Relaxed surfaces of Hg3Mn4Fe10 (P-4m2)

Miller indices refer to the conventional cell with roughly a = 2.9 Å, c = 28.8 Å. A slab's termination, or an adsorbate's site, needn't be the most stable one. Unless it was free, the lattice is the bulk crystal's, which may come from another functional.

A (001) slab (10 Fe, 3 Hg and 4 Mn atoms), relaxed in r2SCAN with the first 12 atoms held:
17
Lattice="2.9408 0 0 0 2.9408 0 0 0 39.775" pbc="T T F"
Mn 1.47 0 11.976
Fe 0 1.47 13.555
Fe 1.47 0 14.901
Fe 0 1.47 16.289
Fe 1.47 0 17.693
Fe 0 1.47 19.007
Mn 1.47 0 20.54
Mn 0 1.47 21.981
Fe 1.47 0 23.514
Fe 0 1.47 24.828
Fe 1.47 0 26.232
Fe 0 1.47 27.62
Hg 0 0 7.003
Hg 0 1.47 9.895
Fe 1.47 0 28.966
Mn 0 1.47 30.544
Hg 1.47 0 32.625

A (001) slab (20 Fe, 6 Hg and 8 Mn atoms), relaxed in r2SCAN:
34
Lattice="4.1589 0 0 0 4.1589 0 0 0 42.5207" pbc="T T F"
Hg 0 0 7.113
Hg 1.053 1.053 9.898
Hg 3.106 3.106 9.898
Mn 3.125 1.034 11.977
Mn 1.034 3.125 11.977
Fe 1.041 1.041 13.554
Fe 3.118 3.118 13.554
Fe 3.121 1.038 14.898
Fe 1.038 3.121 14.898
Fe 1.039 1.039 16.286
Fe 3.12 3.12 16.286
Fe 3.118 1.041 17.688
Fe 1.041 3.118 17.688
Fe 1.038 1.038 19.006
Fe 3.121 3.121 19.006
Mn 3.117 1.042 20.538
Mn 1.042 3.117 20.538
Mn 1.038 1.038 21.982
Mn 3.121 3.121 21.982
Fe 3.118 1.041 23.515
Fe 1.041 3.118 23.515
Fe 1.039 1.039 24.832
Fe 3.12 3.12 24.832
Fe 3.118 1.041 26.235
Fe 1.041 3.118 26.235
Fe 1.042 1.042 27.623
Fe 3.117 3.117 27.623
Fe 3.12 1.039 28.967
Fe 1.039 3.12 28.967
Mn 1.046 1.046 30.544
Mn 3.113 3.113 30.544
Hg 3.132 1.027 32.623
Hg 1.027 3.132 32.623
Hg 2.079 2.079 35.406

A (102) slab (40 Fe, 12 Hg and 16 Mn atoms, net moment 0.2 μB), relaxed in r2SCAN with the first 28 atoms held:
68
Lattice="2.9408 0 0 0 28.8467 0 0 0 27.4986" pbc="T T F"
Hg 0 27.647 11.59
Fe 0 6.699 11.733
Mn 1.47 13.93 11.737
Fe 0 21.067 11.722
Hg 1.47 1.489 12.15
Fe 0 9.431 12.302
Fe 1.47 16.717 12.318
Hg 0 24.66 12.47
Fe 1.47 5.081 12.898
Mn 0 12.219 12.883
Fe 1.47 19.45 12.887
Fe 1.47 7.757 13.455
Fe 0 15.131 13.489
Mn 1.47 22.313 13.483
Mn 0 3.235 14.016
Fe 1.47 10.418 14.01
Fe 0 17.792 14.043
Hg 0 27.048 14.469
Fe 0 6.099 14.612
Mn 1.47 13.33 14.616
Fe 0 20.467 14.601
Hg 1.47 0.889 15.029
Fe 0 8.832 15.181
Fe 1.47 16.117 15.197
Hg 0 24.06 15.349
Fe 1.47 4.482 15.777
Mn 0 11.619 15.762
Fe 1.47 18.85 15.766
Fe 1.47 6.321 7.401
Fe 1.47 8.938 7.861
Fe 1.47 11.552 8.324
Mn 0 4.401 8.357
Hg 0 28.046 8.595
Mn 1.47 14.543 8.747
Hg 1.47 1.981 8.969
Fe 0 7.294 8.964
Hg 0 25.086 9.299
Fe 0 10.04 9.471
Fe 1.47 17.27 9.54
Mn 0 12.815 9.98
Fe 1.47 5.639 10.088
Fe 1.47 20.025 10.139
Fe 1.47 8.363 10.642
Fe 0 15.706 10.562
Mn 1.47 22.861 10.556
Mn 0 3.772 11.136
Fe 1.47 11.058 11.155
Fe 0 18.374 11.192
Fe 1.47 7.178 16.307
Fe 0 14.492 16.344
Mn 1.47 21.772 16.332
Fe 1.47 9.845 16.938
Fe 0 17.191 16.855
Mn 0 2.707 16.954
Fe 0 5.532 17.361
Fe 0 19.928 17.412
Mn 1.47 12.735 17.519
Hg 0 26.439 17.706
Fe 0 8.283 17.961
Fe 1.47 15.515 18.025
Hg 1.47 0.425 18.07
Fe 1.47 18.266 18.529
Hg 0 23.568 18.513
Mn 0 11.008 18.753
Mn 1.47 21.191 19.129
Fe 0 14.002 19.172
Fe 0 16.624 19.629
Fe 0 19.258 20.078

A (103) slab (40 Fe, 12 Hg and 16 Mn atoms), relaxed in r2SCAN with the first 34 atoms held:
68
Lattice="2.9408 0 0 0 29.5867 0 0 0 28.6997" pbc="T T F"
Fe 1.47 10.45 11.573
Hg 1.47 0.867 11.66
Fe 0 6.093 11.752
Mn 1.47 22.34 12.206
Fe 0 17.785 12.324
Mn 1.47 13.289 12.46
Fe 0 8.757 12.584
Fe 1.47 4.37 12.754
Fe 0 20.394 13.139
Fe 1.47 16.007 13.308
Mn 0 11.475 13.433
Fe 1.47 6.979 13.569
Hg 0 26.956 13.648
Mn 0 2.424 13.687
Fe 1.47 18.671 14.141
Hg 0 23.897 14.233
Fe 0 14.314 14.32
Fe 1.47 9.573 14.38
Hg 1.47 29.577 14.467
Fe 0 5.216 14.559
Mn 1.47 21.463 15.013
Fe 0 16.908 15.131
Mn 1.47 12.412 15.267
Fe 0 7.88 15.391
Fe 1.47 3.493 15.561
Fe 0 19.517 15.946
Fe 1.47 15.13 16.116
Mn 0 10.598 16.24
Fe 1.47 6.102 16.376
Mn 0 1.547 16.494
Hg 0 26.079 16.455
Fe 1.47 17.794 16.948
Hg 0 23.02 17.04
Fe 0 13.437 17.127
Fe 1.47 6.195 7.36
Mn 0 4.21 8.138
Fe 1.47 8.71 8.081
Hg 1.47 1.805 8.635
Fe 1.47 11.252 8.82
Fe 0 6.96 9.037
Mn 1.47 14.181 9.55
Fe 0 9.622 9.798
Fe 1.47 5.215 10.007
Mn 0 12.331 10.602
Fe 1.47 16.83 10.595
Hg 0 27.744 10.709
Fe 1.47 7.85 10.821
Mn 0 3.269 10.874
Hg 0 24.672 11.119
Fe 0 15.171 11.463
Fe 1.47 19.541 11.455
Fe 0 4.348 17.246
Fe 1.47 8.715 17.237
Hg 1.47 28.783 17.478
Mn 1.47 20.64 17.816
Fe 0 16.041 17.878
Fe 0 7.056 18.105
Mn 1.47 11.554 18.098
Fe 0 18.69 18.693
Fe 1.47 14.269 18.9
Mn 0 9.705 19.15
Hg 0 25.065 19.489
Fe 1.47 16.94 19.657
Fe 0 12.64 19.878
Hg 0 22.126 20.158
Fe 0 15.194 20.61
Mn 1.47 19.724 20.554
Fe 0 17.73 21.32

A (104) slab (40 Fe, 12 Hg and 16 Mn atoms), relaxed in r2SCAN with the first 38 atoms held:
68
Lattice="2.9408 0 0 0 30.5927 0 0 0 29.7069" pbc="T T F"
Fe 0 5.468 11.73
Fe 1.47 9.824 11.951
Fe 0 14.55 12.327
Fe 1.47 18.905 12.548
Fe 1.47 3.661 12.569
Fe 0 8.045 12.803
Hg 0 27.2 12.817
Mn 1.47 12.569 13.095
Hg 0 24.1 13.119
Mn 0 1.637 13.32
Fe 0 17.059 13.372
Fe 1.47 6.184 13.62
Mn 1.47 21.605 13.673
Mn 0 10.673 13.898
Hg 1.47 29.735 13.873
Fe 1.47 15.198 14.189
Fe 0 4.337 14.444
Fe 0 19.582 14.423
Fe 1.47 8.693 14.666
Fe 0 13.419 15.041
Fe 1.47 2.53 15.284
Fe 1.47 17.774 15.263
Fe 0 6.914 15.518
Hg 0 26.07 15.532
Mn 1.47 11.439 15.809
Hg 0 22.97 15.834
Mn 0 0.507 16.034
Fe 0 15.928 16.086
Fe 1.47 5.053 16.335
Mn 1.47 20.474 16.387
Mn 0 9.542 16.612
Hg 1.47 28.604 16.588
Fe 1.47 14.067 16.904
Fe 0 18.451 17.137
Fe 0 3.207 17.159
Fe 1.47 7.562 17.38
Fe 0 12.288 17.756
Fe 1.47 16.644 17.977
Fe 1.47 6.012 7.353
Mn 0 3.966 7.941
Hg 1.47 1.526 8.097
Fe 1.47 8.444 8.307
Fe 0 6.613 9.096
Fe 1.47 10.897 9.289
Fe 1.47 4.794 9.892
Hg 0 28.398 10.015
Fe 0 9.177 10.105
Mn 1.47 13.74 10.311
Mn 0 2.789 10.567
Fe 1.47 7.313 10.963
Hg 1.47 0.38 11.062
Mn 0 11.793 11.165
Fe 1.47 16.28 11.565
Fe 0 5.832 18.142
Mn 1.47 10.32 18.541
Hg 0 24.817 18.477
Fe 0 14.805 18.743
Hg 0 21.796 18.72
Mn 1.47 19.364 19.12
Mn 0 8.372 19.395
Fe 1.47 12.943 19.6
Fe 0 17.344 19.802
Fe 0 11.223 20.414
Fe 1.47 15.518 20.604
Fe 0 13.682 21.395
Hg 0 20.579 21.59
Mn 1.47 18.154 21.763
Fe 0 16.109 22.349

A (101) slab (40 Fe, 12 Hg and 16 Mn atoms), relaxed in r2SCAN with the first 28 atoms held:
68
Lattice="2.9408 0 0 0 28.3934 0 0 0 26.4407" pbc="T T F"
Mn 0 12.871 10.952
Hg 0 27.784 11.027
Hg 1.47 2.122 11.311
Fe 0 15.829 11.26
Fe 0 18.532 11.542
Fe 1.47 5.772 11.691
Fe 0 21.251 11.825
Fe 1.47 8.49 11.974
Hg 0 24.901 12.205
Fe 1.47 11.194 12.256
Mn 1.47 14.152 12.564
Fe 1.47 16.984 12.859
Mn 0 4.049 12.99
Fe 1.47 19.76 13.148
Fe 0 6.958 13.293
Mn 1.47 22.67 13.451
Fe 0 9.734 13.582
Mn 0 12.566 13.877
Hg 0 27.48 13.952
Hg 1.47 1.817 14.236
Fe 0 15.525 14.185
Fe 0 18.228 14.467
Fe 1.47 5.467 14.616
Fe 0 20.947 14.75
Fe 1.47 8.186 14.899
Hg 0 24.596 15.13
Fe 1.47 10.889 15.181
Mn 1.47 13.848 15.489
Mn 0 4.685 7.297
Fe 0 7.533 7.64
Fe 0 10.35 7.862
Mn 0 13.199 7.92
Hg 1.47 2.251 8.046
Hg 0 27.768 8.009
Fe 0 16.173 8.396
Fe 0 18.816 8.714
Fe 1.47 6.065 8.86
Hg 0 24.812 8.855
Fe 1.47 8.806 9.113
Fe 0 21.494 9.067
Fe 1.47 11.544 9.293
Mn 1.47 14.48 9.62
Fe 1.47 17.284 9.934
Mn 0 4.296 10.093
Fe 1.47 20.056 10.245
Fe 0 7.273 10.422
Mn 1.47 22.999 10.562
Fe 0 10.062 10.677
Fe 1.47 16.658 15.764
Mn 0 3.73 15.89
Fe 1.47 19.449 16.021
Fe 0 6.667 16.195
Mn 1.47 22.411 16.329
Fe 0 9.435 16.506
Mn 0 12.238 16.819
Fe 0 15.178 17.147
Fe 0 17.917 17.327
Hg 0 27.214 17.256
Hg 1.47 1.744 17.38
Fe 1.47 5.241 17.378
Fe 0 20.664 17.584
Fe 1.47 7.91 17.73
Fe 1.47 10.548 18.044
Hg 0 24.39 18.358
Mn 1.47 13.522 18.519
Fe 1.47 16.374 18.578
Fe 1.47 19.196 18.798
Mn 1.47 22.034 19.16

A (100) slab (40 Fe, 12 Hg and 16 Mn atoms), relaxed in r2SCAN with the first 34 atoms held:
68
Lattice="2.9408 0 0 0 28.2407 0 0 0 24.5729" pbc="T T F"
Hg 0 0 10.081
Hg 1.47 2.746 10.081
Fe 1.47 6.415 10.081
Fe 1.47 9.149 10.081
Fe 1.47 11.867 10.081
Mn 1.47 14.841 10.081
Fe 1.47 17.688 10.081
Fe 1.47 20.48 10.081
Mn 1.47 23.405 10.081
Mn 0 4.836 11.551
Fe 0 7.761 11.551
Fe 0 10.553 11.551
Mn 0 13.4 11.551
Fe 0 16.374 11.551
Fe 0 19.092 11.551
Fe 0 21.825 11.551
Hg 0 25.495 11.551
Hg 0 0 13.022
Hg 1.47 2.746 13.022
Fe 1.47 6.415 13.022
Fe 1.47 9.149 13.022
Fe 1.47 11.867 13.022
Mn 1.47 14.841 13.022
Fe 1.47 17.688 13.022
Fe 1.47 20.48 13.022
Mn 1.47 23.405 13.022
Mn 0 4.836 14.492
Fe 0 7.761 14.492
Fe 0 10.553 14.492
Mn 0 13.4 14.492
Fe 0 16.374 14.492
Fe 0 19.092 14.492
Fe 0 21.825 14.492
Hg 0 25.495 14.492
Hg 1.47 3.289 6.814
Hg 0 0.427 6.983
Mn 1.47 14.828 7.034
Fe 1.47 9.163 7.235
Fe 1.47 11.823 7.199
Fe 1.47 17.662 7.25
Fe 1.47 6.465 7.314
Fe 1.47 20.493 7.283
Mn 1.47 23.378 7.254
Hg 0 25.717 8.195
Fe 0 7.772 8.631
Fe 0 10.556 8.611
Mn 0 13.378 8.591
Fe 0 16.339 8.568
Fe 0 19.081 8.636
Fe 0 21.819 8.641
Mn 0 4.834 8.666
Fe 1.47 6.434 15.931
Fe 1.47 9.169 15.933
Fe 1.47 20.469 15.935
Mn 1.47 23.402 15.918
Fe 1.47 11.907 16.006
Mn 1.47 14.864 15.981
Fe 1.47 17.685 15.961
Hg 1.47 2.658 16.243
Hg 0 28.036 16.243
Fe 0 7.773 17.289
Fe 0 10.59 17.326
Fe 0 19.077 17.336
Fe 0 21.763 17.266
Mn 0 4.92 17.354
Fe 0 16.419 17.374
Mn 0 13.42 17.541
Hg 0 24.998 17.787

A (104) slab (40 Fe, 12 Hg and 16 Mn atoms, net moment 0.1 μB), relaxed in r2SCAN with the first 26 atoms held:
68
Lattice="2.9408 0 0 0 30.5927 0 0 0 25.1174" pbc="T T F"
Mn 0 2.768 10.605
Fe 0 18.19 10.657
Fe 1.47 7.315 10.906
Mn 1.47 22.736 10.958
Hg 1.47 0.273 11.158
Mn 0 11.804 11.183
Fe 1.47 16.328 11.475
Fe 0 5.468 11.73
Fe 0 20.713 11.708
Fe 1.47 9.824 11.951
Fe 0 14.55 12.327
Fe 1.47 18.905 12.548
Fe 1.47 3.661 12.569
Fe 0 8.045 12.803
Hg 0 27.2 12.817
Mn 1.47 12.569 13.095
Hg 0 24.1 13.119
Mn 0 1.637 13.32
Fe 0 17.059 13.372
Fe 1.47 6.184 13.62
Mn 1.47 21.605 13.673
Mn 0 10.673 13.898
Hg 1.47 29.735 13.873
Fe 1.47 15.198 14.189
Fe 0 4.337 14.444
Fe 0 19.582 14.423
Hg 0 29.228 7.14
Hg 0 26.165 7.223
Fe 1.47 5.85 7.359
Fe 0 10.262 7.534
Mn 1.47 14.991 7.579
Mn 0 3.795 7.976
Hg 1.47 1.302 8.112
Fe 0 19.306 8.093
Fe 1.47 8.381 8.224
Mn 0 12.891 8.346
Mn 1.47 23.824 8.303
Fe 1.47 17.443 8.764
Fe 0 6.559 9.057
Fe 0 21.763 9.069
Fe 1.47 10.939 9.244
Fe 0 15.678 9.58
Fe 1.47 4.759 9.875
Fe 1.47 19.989 9.85
Hg 0 28.367 10.032
Fe 0 9.15 10.099
Mn 1.47 13.694 10.324
Hg 0 25.344 10.326
Fe 1.47 8.725 14.717
Fe 0 13.409 15.039
Fe 1.47 17.797 15.248
Fe 1.47 2.531 15.272
Fe 0 6.936 15.5
Mn 1.47 11.448 15.797
Hg 0 25.96 15.889
Fe 0 15.949 16.036
Mn 0 0.535 16.071
Hg 0 22.988 16.134
Fe 1.47 5.06 16.307
Mn 1.47 20.542 16.309
Mn 0 9.55 16.743
Hg 1.47 28.679 16.772
Fe 1.47 14.096 16.875
Fe 0 3.187 16.999
Fe 0 18.46 17.059
Fe 1.47 7.465 17.272
Fe 0 12.315 17.628
Fe 1.47 16.621 17.794
